Relaxed surfaces of Na2MgSiS4 (I-42m)

Miller indices refer to the conventional cell with roughly a = 7.2 Å, c = 6.1 Å. A slab's termination, or an adsorbate's site, needn't be the most stable one. Unless it was free, the lattice is the bulk crystal's, which may come from another functional.

A (110) slab (6 Mg, 12 Na, 24 S and 6 Si atoms), relaxed in r2SCAN+rVV10:
48
Lattice="6.2166 0 0 0 10.0644 0 0 0 29.9167" pbc="T T F"
Na 6.204 2.433 7.872
Na 6.204 7.632 7.872
S 5.102 5.032 8.133
S 1.543 0 8.187
Si 2.989 0 9.783
S 4.328 1.674 9.804
Mg 3.202 5.032 9.754
S 4.328 8.391 9.804
Si 0.061 5.032 9.94
S 1.377 3.364 9.994
S 1.377 6.7 9.994
Mg 6.108 0 10.097
S 1.817 0 11.588
S 4.881 5.032 11.561
Na 3.135 2.542 12.348
Na 3.135 7.522 12.348
Na 0.038 2.576 12.504
Na 0.038 7.489 12.504
S 4.935 0 13.257
S 1.8 5.032 13.268
Si 0.029 0 14.958
Mg 3.136 0 14.958
S 1.336 1.691 14.958
S 4.422 3.34 14.958
Mg 0.005 5.032 14.958
Si 3.106 5.032 14.958
S 4.422 6.724 14.958
S 1.336 8.373 14.958
S 1.8 5.032 16.649
S 4.935 0 16.659
Na 0.038 2.576 17.412
Na 0.038 7.489 17.412
Na 3.135 2.542 17.568
Na 3.135 7.522 17.568
S 1.817 0 18.328
S 4.881 5.032 18.356
Mg 6.108 0 19.82
S 1.377 3.364 19.922
S 1.377 6.7 19.922
Si 0.061 5.032 19.976
Si 2.989 0 20.133
S 4.328 1.674 20.113
S 4.328 8.391 20.113
Mg 3.202 5.032 20.163
S 1.543 0 21.73
S 5.102 5.032 21.784
Na 6.204 2.433 22.045
Na 6.204 7.632 22.045

A (100) slab (3 Mg, 6 Na, 12 S and 3 Si atoms), relaxed in r2SCAN+rVV10:
24
Lattice="6.2166 0 0 0 7.1166 0 0 0 24.3292" pbc="T T F"
S 1.296 1.296 7.31
S 4.92 5.821 7.31
Si 0 0 8.409
Mg 3.108 0 8.364
Na 0 3.558 8.612
Na 3.108 3.558 8.791
S 4.88 1.211 9.61
S 1.337 5.906 9.61
S 1.79 2.332 11.001
S 4.426 4.784 11.001
Na 0 0 12.165
Na 3.108 0 12.165
Mg 0 3.558 12.165
Si 3.108 3.558 12.165
S 4.426 2.332 13.328
S 1.79 4.784 13.328
S 1.337 1.211 14.719
S 4.88 5.906 14.719
Na 3.108 3.558 15.539
Na 0 3.558 15.718
Si 0 0 15.921
Mg 3.108 0 15.965
S 4.92 1.296 17.019
S 1.296 5.821 17.019

A (101) slab (6 Mg, 12 Na, 24 S and 6 Si atoms), relaxed in r2SCAN+rVV10 with the first 20 atoms held:
48
Lattice="7.1166 0 0 0 9.4495 0 0 0 28.8656" pbc="T T F"
Mg 0 3.315 12.092
Na 3.558 3.315 12.092
Na 0 8.04 12.092
Mg 3.558 8.04 12.092
S 5.92 1.23 12.66
S 2.362 5.955 12.66
S 1.196 3.032 14.234
S 4.755 7.757 14.234
Si 0 1.27 14.433
Na 3.558 1.27 14.433
Na 0 5.995 14.433
Si 3.558 5.995 14.433
S 4.755 4.232 14.632
S 1.196 8.957 14.632
S 5.92 1.31 16.206
S 2.362 6.034 16.206
Na 0 3.95 16.774
Mg 3.558 3.95 16.774
Mg 0 8.675 16.774
Na 3.558 8.675 16.774
Na 6.947 2.801 7.551
S 6.18 5.517 7.861
S 1.508 0.347 7.992
Mg 6.964 7.866 8.322
S 4.375 2.262 8.958
Na 3.677 5.286 9.282
Si 3.211 0.571 9.415
S 4.655 8.357 9.643
Si 0.007 5.279 9.775
S 1.12 3.48 9.935
S 1.327 6.911 9.898
Na 6.707 1.037 10.023
S 2.355 0.617 11.41
S 5.768 5.282 11.437
S 2.21 1.983 17.429
S 5.913 6.648 17.455
Na 3.148 6.227 18.842
S 4.678 3.785 18.931
S 4.886 0.353 18.967
Si 3.565 1.986 19.09
S 1.096 8.358 19.222
Si 6.77 6.694 19.45
Na 0.119 1.978 19.584
S 0.816 5.003 19.908
Mg 3.405 8.848 20.544
S 5.066 6.917 20.873
S 2.622 1.748 21.005
Na 3.389 4.464 21.315

A (102) slab (8 Mg, 16 Na, 32 S and 8 Si atoms), relaxed in r2SCAN+rVV10 with the first 20 atoms held:
64
Lattice="7.1166 0 0 0 15.5316 0 0 0 26.2317" pbc="T T F"
S 2.362 9.111 11.234
S 4.755 1.149 11.683
S 1.196 2.413 11.701
S 5.92 9.983 12.149
Na 0 7.294 12.404
Mg 3.558 7.294 12.404
Na 0 15.06 12.404
Si 3.558 15.06 12.404
S 5.92 4.606 12.658
S 1.196 12.176 13.107
S 4.755 13.44 13.125
S 2.362 5.478 13.574
Mg 0 2.789 13.828
Na 3.558 2.789 13.828
Si 0 10.555 13.828
Na 3.558 10.555 13.828
S 2.362 0.101 14.082
S 4.755 7.671 14.531
S 1.196 8.935 14.549
S 5.92 0.973 14.998
S 1.275 14.504 7.17
S 2.374 7.41 7.906
Na 3.62 12.527 7.855
Na 0.436 1.549 8.017
Na 4.523 5.493 7.96
S 2.867 3.06 8.303
Mg 1.454 5.032 8.512
Si 0.457 13.314 8.569
S 4.643 10.02 8.698
S 1.245 11.455 8.961
S 6.394 3.804 9.072
Na 0.004 8.676 9.34
Si 3.512 8.431 9.487
S 5.872 13.69 9.66
Mg 2.922 1.409 10.096
S 4.874 6.971 10.316
S 1.399 5.788 10.726
S 2.377 14.567 10.67
Na 3.827 4.307 10.849
Na 3.522 11.677 10.918
Si 0.113 4.156 11.027
Mg 6.994 11.821 11.027
Si 3.671 5.927 15.205
Mg 3.435 13.794 15.205
Na 7.081 13.938 15.314
Na 0.268 5.777 15.383
S 4.957 4.295 15.505
S 5.936 11.048 15.561
S 1.316 3.113 15.916
Mg 6.48 8.675 16.135
S 2.314 11.925 16.572
Si 7.07 1.652 16.744
Na 3.562 1.408 16.892
S 2.836 6.28 17.16
S 4.803 14.16 17.271
S 1.085 0.064 17.534
Mg 5.012 5.051 17.72
Si 4.015 12.302 17.663
S 6.426 7.023 17.929
Na 3.994 8.535 18.215
S 5.932 2.673 18.326
Na 0.965 4.591 18.271
Na 0.062 13.088 18.377
S 4.833 11.112 19.062

A (103) slab (6 Mg, 12 Na, 24 S and 6 Si atoms), relaxed in r2SCAN+rVV10 with the first 21 atoms held:
48
Lattice="7.1166 0 0 -3.5583 11.1183 0 0 0 27.2821" pbc="T T F"
S 2.362 6.86 11.389
S 1.196 10.413 11.914
Mg 0 4.226 11.986
Na 3.558 4.226 11.986
S -2.362 9.157 12.058
S 2.362 1.592 12.583
Na 0 7.642 12.981
Si 3.558 7.642 12.981
S 5.92 2.574 13.379
S 4.755 6.128 13.903
S 1.196 4.872 14.048
Mg 0 11.059 13.976
Na 3.558 11.059 13.976
S 2.362 8.425 14.572
Si 0 3.357 14.97
Na 3.558 3.357 14.97
S -1.196 9.407 15.368
S 1.196 1.842 15.893
S 4.755 0.586 16.037
Na 0 6.773 15.965
Mg 3.558 6.773 15.965
S 5.995 3.491 7.454
Na 1.064 1.68 7.738
S 1.042 6.241 7.847
Mg 5.095 1.297 8.429
S 3.043 10.561 8.527
Si -0.028 4.772 8.848
Na 3.485 5.059 8.753
Na -0.443 8.237 9.146
S 2.908 0.156 9.174
S 1.315 3.514 10.007
S -1.272 5.713 10.383
Mg 2.838 9.123 10.409
S 4.942 2.469 10.513
Na 0.324 0.968 10.744
Si 3.673 0.898 10.999
S -0.892 4.399 16.622
Na 3.695 9.877 17.011
Si 0.01 10.079 17.035
S 2.671 4.75 17.191
Mg 6.201 2.1 17.433
S 1.368 8.657 17.798
Si 4.546 4.827 18.07
Na 2.708 2.186 18.229
S -2.187 6.881 18.239
S -1.274 10.712 18.604
S 5.008 3.221 19.374
Na -0.456 8.355 19.704

A (201) slab (7 Mg, 14 Na, 28 S and 7 Si atoms), relaxed in r2SCAN+rVV10 with the first 22 atoms held:
56
Lattice="7.1166 0 0 0 14.3259 0 0 0 24.8602" pbc="T T F"
S 2.362 3.147 10.741
Na 0 5.303 10.886
Mg 3.558 5.303 10.886
Si 0 12.466 10.886
Na 3.558 12.466 10.886
S 2.362 7.459 11.031
S 1.196 14.197 11.274
S 4.755 0.875 12.042
S 5.92 7.613 12.286
Na 0 2.605 12.43
Si 3.558 2.605 12.43
Mg 0 9.768 12.43
Na 3.558 9.768 12.43
S 5.92 11.924 12.575
S 4.755 4.336 12.818
S 1.196 5.34 13.586
S 2.362 12.078 13.83
Si 0 7.071 13.974
Na 3.558 7.071 13.974
Na 0 14.234 13.974
Mg 3.558 14.234 13.974
S 2.362 2.063 14.119
S 1.581 1.883 7.311
Na 3.578 4.05 7.728
S 2.236 8.56 7.652
Na 0.09 11.089 7.76
S 2.457 12.869 7.834
S 1.065 5.258 8.098
Si 0.451 3.344 8.215
Mg 3.006 10.708 8.448
Mg 0.801 0.047 8.783
S 4.739 6.254 8.916
Na 3.961 0.754 9.168
S 5.871 2.802 9.201
S 5.916 12.962 9.182
Na 0 7.897 9.254
Si 3.499 7.944 9.273
S 4.791 9.639 9.655
S 1.211 10.711 10.51
S 1.211 8.825 14.35
S 4.791 9.897 15.205
Na 0 11.639 15.606
Si 3.499 11.593 15.588
S 5.871 2.409 15.659
Na 3.961 4.457 15.692
S 5.916 6.574 15.678
S 4.739 13.283 15.944
Mg 0.801 5.164 16.077
Mg 3.006 8.829 16.412
Si 0.451 1.866 16.645
S 1.065 14.278 16.762
S 2.457 6.667 17.026
Na 3.578 1.16 17.132
Na 0.09 8.448 17.1
S 2.236 10.977 17.208
S 1.581 3.328 17.549

A (314) slab (18 Mg, 36 Na, 72 S and 18 Si atoms), relaxed in r2SCAN+rVV10 with the first 48 atoms held:
144
Lattice="11.8296 0 0 2.6479 20.8121 0 0 0 25.9157" pbc="T T F"
S 2.579 20.043 11.247
S 8.494 20.043 11.247
Na 2.76 0.081 11.255
Na 8.674 0.081 11.255
S 2.516 7.881 11.274
S 8.43 7.881 11.274
Na 7.041 10.487 11.255
Na 12.956 10.487 11.255
S 4.212 11.232 11.665
S 10.127 11.232 11.665
Mg 4.9 7.718 11.894
Mg 10.815 7.718 11.894
Si 3.267 18.124 11.894
Si 9.182 18.124 11.894
S 5.394 18.067 12.112
S 11.309 18.067 12.112
Na 2.76 4.948 12.533
Na 8.674 4.948 12.533
S 4.212 14.504 12.525
S 10.127 14.504 12.525
Na 7.041 15.354 12.533
Na 12.956 15.354 12.533
S 4.149 2.342 12.552
S 10.064 2.342 12.552
S 5.846 5.693 12.944
S 11.761 5.693 12.944
Mg 0.619 2.179 13.173
Mg 6.534 2.179 13.173
Si 4.9 12.585 13.173
Si 10.815 12.585 13.173
S 7.028 12.528 13.39
S 12.943 12.528 13.39
S 5.846 8.965 13.804
S 11.761 8.965 13.804
Na 2.76 9.815 13.812
Na 8.674 9.815 13.812
S 2.516 17.615 13.831
S 8.43 17.615 13.831
Na 7.041 20.221 13.812
Na 12.956 20.221 13.812
S 1.564 0.154 14.223
S 7.479 0.154 14.223
Si 6.534 7.046 14.452
Si 12.449 7.046 14.452
Mg 4.9 17.452 14.452
Mg 10.815 17.452 14.452
S 2.746 6.989 14.669
S 8.661 6.989 14.669
Na 3.59 5.71 6.002
S 2.807 3.269 6.462
S 13.525 15.474 6.543
Na 10.918 16.634 6.719
Na 4.456 16.67 6.783
S 7.186 2.765 6.958
Na 8.393 0.268 7.214
S 7.243 16.331 7.297
Mg 4.872 2.899 7.528
Na 12.544 9.519 7.468
S 8.733 7.398 7.726
Na 1.795 1.092 7.777
S 2.264 7.169 7.834
S 12.016 18.731 8.045
Si 2.293 14.341 8.084
Na 11.231 6.429 8.173
Na 5.563 10.742 8.278
S 4.311 13.956 8.257
S 10.057 14.492 8.396
S 4.804 19.041 8.375
Mg 8.553 3.05 8.811
Na 2.121 4.511 8.787
S 2.814 10.441 8.779
Si 8.168 15.278 8.801
S 8.343 10.626 8.852
Mg 14.175 18.883 9.049
S 10.36 1.39 9.132
S 4.312 1.103 9.209
Si 3.21 8.422 9.303
Si 9.135 8.666 9.32
Mg 7.068 19.212 9.297
Na 7.003 6.064 9.357
S 5.335 8.229 9.512
S 4.648 4.476 9.727
S 11.255 8.705 9.695
S 13.025 13.613 9.667
Na 5.299 16.341 9.746
Na 11.617 16.558 9.718
Mg 9.272 12.701 9.927
S 10.067 4.664 9.963
S 7.113 13.947 10.045
S 8.383 17.177 10.095
Mg 3.502 13.19 10.458
S 2.603 16.726 10.465
Si 5.029 2.609 10.569
Si 10.916 2.815 10.595
S 7.153 2.544 10.909
S 1.195 2.835 10.89
Na 10.624 4.1 14.931
Na 4.711 4.108 14.957
Na 8.739 14.534 14.974
Na 2.77 14.559 15.023
S 1.624 3.457 15.071
S 7.525 3.458 15.072
S 10.1 12.037 15.187
S 4.167 12.073 15.178
Mg 6.531 11.736 15.614
Mg 12.458 11.717 15.612
S 5.88 15.429 15.569
S 11.793 15.438 15.596
Si 2.169 1.479 15.767
Si 8.081 1.482 15.767
S 4.266 1.571 16.15
S 10.177 1.578 16.151
S 5.985 18.763 16.34
S 11.89 18.769 16.348
S 5.753 6.444 16.4
S 11.667 6.444 16.403
Mg 2.14 5.524 16.515
Mg 8.059 5.525 16.514
Na 10.431 8.993 16.543
Si 6.923 16.945 16.511
Si 12.829 16.953 16.543
Na 4.515 8.98 16.563
Na 2.975 19.563 16.66
Na 8.89 19.574 16.694
S 1.579 9.746 16.829
S 7.472 9.753 16.821
S 2.775 16.721 17.44
S 8.694 16.708 17.41
S 7.466 13.107 17.568
S 13.381 13.102 17.57
S 1.298 1.133 17.7
S 7.21 1.144 17.703
Na 4.574 13.709 17.74
Na 10.49 13.687 17.722
Si 2.468 11.28 17.861
Si 8.372 11.279 17.856
Mg 3.177 2.532 18.09
Mg 9.094 2.534 18.092
S 2.965 4.792 18.666
S 8.87 4.793 18.672
Na 5.788 5.135 18.824
Na 11.69 5.163 18.83
S 10.102 11.042 18.825
S 4.204 11.057 18.822

A (213) slab (6 Mg, 12 Na, 24 S and 6 Si atoms), relaxed in r2SCAN+rVV10 with the first 19 atoms held:
48
Lattice="5.9148 0 0 -1.6335 15.3265 0 0 0 25.2393" pbc="T T F"
S 2.579 0.946 10.946
Na 5.408 1.794 10.883
Mg 1.633 9.457 10.883
Na -0.507 6.751 11.751
Si 1.633 14.414 11.751
S 0.882 4.155 11.988
S 3.761 14.375 11.973
S 2.579 7.527 12.099
Mg 3.267 4.044 12.62
Na -0.507 11.707 12.62
S 2.579 10.86 12.683
Na 1.126 1.338 13.488
Si 3.267 9.001 13.488
S -0.52 8.962 13.709
S 0.882 14.068 13.724
S 4.212 2.114 13.835
S 4.212 5.446 14.419
Na 1.126 6.294 14.356
Mg 3.267 13.958 14.356
Na 2.653 12.883 6.937
S -0.292 12.099 7.251
Na 4.204 2.532 8.144
S 3.451 15.192 8.257
S 1.134 2.915 8.598
S 2.425 10.392 8.716
Mg 1.407 0.204 8.931
Si 0.522 11.208 8.894
Na 3.749 7.05 8.974
S 0.972 6.386 9.256
Na 3.763 12.747 9.696
Si 1.628 4.5 9.948
S 0.749 13.243 10.115
S -0.612 10.026 10.246
S 3.778 4.488 10.254
Si 4.8 3.552 15.277
Na 1.325 11.208 15.366
S 2.456 8.613 15.484
S 0.977 3.719 15.646
S 4.274 12.008 15.591
Mg 4.69 7.656 15.682
S 0.022 0.078 16.14
Na 2.972 0.869 16.446
Si -0.688 13.596 16.48
S 3.925 3.35 17.232
S 1.073 13.424 17.409
Mg -0.127 4.79 17.509
S -0.351 7.101 17.862
Na 2.445 7.503 18.011
